Relaxed structures: P2/c YTaO4(001) on P63mc GaN(11-20)

1 cell of YTaO4(001) on 1 of GaN(11-20), with [100] along [0001]; the film is strained by +1.5% and +1.5% in the plane and −0.8% along its normal. The learned potential PET-MAD placed the film on the substrate, for up to three pairs of terminations. DFT then relaxed up to 6 Å on each side of the interface, with the rest of the substrate held and the rest of the film rigid, and the same atoms of each slab alone.

The interface (24 Ga, 24 N, 28 O, 7 Ta and 7 Y atoms), relaxed in r2SCAN+rVV10:
90
Lattice="5.1828 0 0 0 5.512 0 0 0 50.4" pbc="T T F"
N 3.25 0.934 7.036
N 0.658 4.575 7.036
Ga 5.057 0.725 7.264
Ga 2.465 4.783 7.262
N 0.642 1.835 8.623
Ga 2.592 1.857 8.585
N 3.233 3.675 8.623
Ga 5.181 3.653 8.584
N 3.223 0.927 10.212
Ga 5.177 0.911 10.24
N 0.632 4.583 10.212
Ga 2.586 4.6 10.24
N 0.639 1.837 11.807
Ga 2.591 1.837 11.807
Ga 0 3.675 11.807
N 3.23 3.675 11.807
Ga 0 0.919 13.398
N 3.23 0.919 13.398
N 0.639 4.593 13.398
Ga 2.591 4.593 13.398
N 0.639 1.837 14.989
Ga 2.591 1.837 14.989
Ga 0 3.675 14.989
N 3.23 3.675 14.989
Ga 0 0.919 16.581
N 3.23 0.919 16.581
N 0.639 4.593 16.581
Ga 2.591 4.593 16.581
N 0.639 1.837 18.172
Ga 2.591 1.837 18.172
Ga 0 3.675 18.172
N 3.23 3.675 18.172
N 0.643 4.599 19.75
Ga 0.002 0.921 19.766
N 3.234 0.916 19.751
Ga 2.594 4.594 19.76
Ga 2.593 1.839 21.329
N 3.232 3.674 21.348
Ga 5.182 3.675 21.323
N 0.639 1.839 21.366
N 3.235 0.908 22.901
N 0.652 4.603 22.896
Ga 0.003 0.92 22.974
Ga 2.603 4.589 22.962
Ga 2.602 1.868 24.442
Ga 5.152 3.658 24.414
N 3.243 3.665 24.544
N 0.651 1.849 24.597
O 3.482 0.958 25.823
O 0.614 4.83 25.777
Ta 0.138 1.009 26.544
Y 2.67 4.344 26.729
O 1.279 2.396 27.216
O 4.077 0.517 28.091
O 1.252 5.442 28.08
O 3.843 3.383 28.365
Y 2.367 1.661 29.188
Ta 4.991 4.616 29.272
O 1.061 3.382 29.967
O 0.856 0.495 30.59
O 3.697 5.19 30.601
O 3.479 2.367 31.072
Ta 4.687 1.181 31.862
Y 2.097 4.148 31.861
O 0.714 2.367 32.651
O 3.354 0.471 33.155
O 0.533 5.243 33.176
O 3.172 3.348 33.68
Y 1.792 1.564 34.469
Ta 4.385 4.531 34.468
O 0.41 3.345 35.258
O 0.229 0.469 35.782
O 3.052 5.242 35.763
O 2.869 2.367 36.286
Ta 4.077 1.181 37.076
Y 1.487 4.148 37.075
O 0.104 2.367 37.865
O 2.74 0.428 38.302
O 5.119 5.272 38.452
O 2.611 3.279 38.884
Y 1.195 1.543 39.702
Ta 3.765 4.508 39.682
O 4.967 3.292 40.492
O 2.401 5.319 40.777
O 4.881 0.349 41.218
O 2.22 2.459 41.574
Y 1.001 4.154 42.247
Ta 3.557 1.321 42.315
O 4.672 2.52 43.162
O 2.658 0.118 43.369

The strained slab of P2/c YTaO4(001) alone (28 O, 7 Ta and 7 Y atoms), relaxed in r2SCAN+rVV10:
42
Lattice="5.1828 0 0 0 5.512 0 0 0 32" pbc="T T F"
O 0.935 0.125 7.101
O 4.114 2.508 7.331
Ta 0.061 1.318 8.173
Y 2.614 4.159 8.215
O 1.395 2.478 8.894
O 3.904 0.359 9.274
O 1.2 5.349 9.68
O 3.826 3.306 9.978
Y 2.41 1.557 10.768
Ta 5.019 4.537 10.788
O 0.991 3.302 11.578
O 3.66 5.284 12.021
O 0.857 0.444 12.157
O 3.494 2.38 12.604
Ta 4.702 1.195 13.393
Y 2.112 4.162 13.392
O 0.729 2.38 14.182
O 3.369 0.484 14.686
O 0.549 5.256 14.707
O 3.187 3.361 15.211
Y 1.807 1.578 16
Ta 4.4 4.544 15.999
O 0.425 3.358 16.789
O 0.244 0.483 17.313
O 3.067 5.255 17.294
O 2.884 2.38 17.818
Ta 4.092 1.195 18.607
Y 1.502 4.162 18.606
O 0.119 2.38 19.396
O 2.755 0.442 19.833
O 5.134 5.285 19.983
O 2.626 3.292 20.415
Y 1.21 1.557 21.233
Ta 3.78 4.522 21.213
O 4.982 3.306 22.024
O 2.416 5.333 22.308
O 4.896 0.363 22.749
O 2.235 2.473 23.105
Ta 3.572 1.334 23.846
Y 1.016 4.167 23.778
O 4.687 2.534 24.693
O 2.673 0.131 24.9
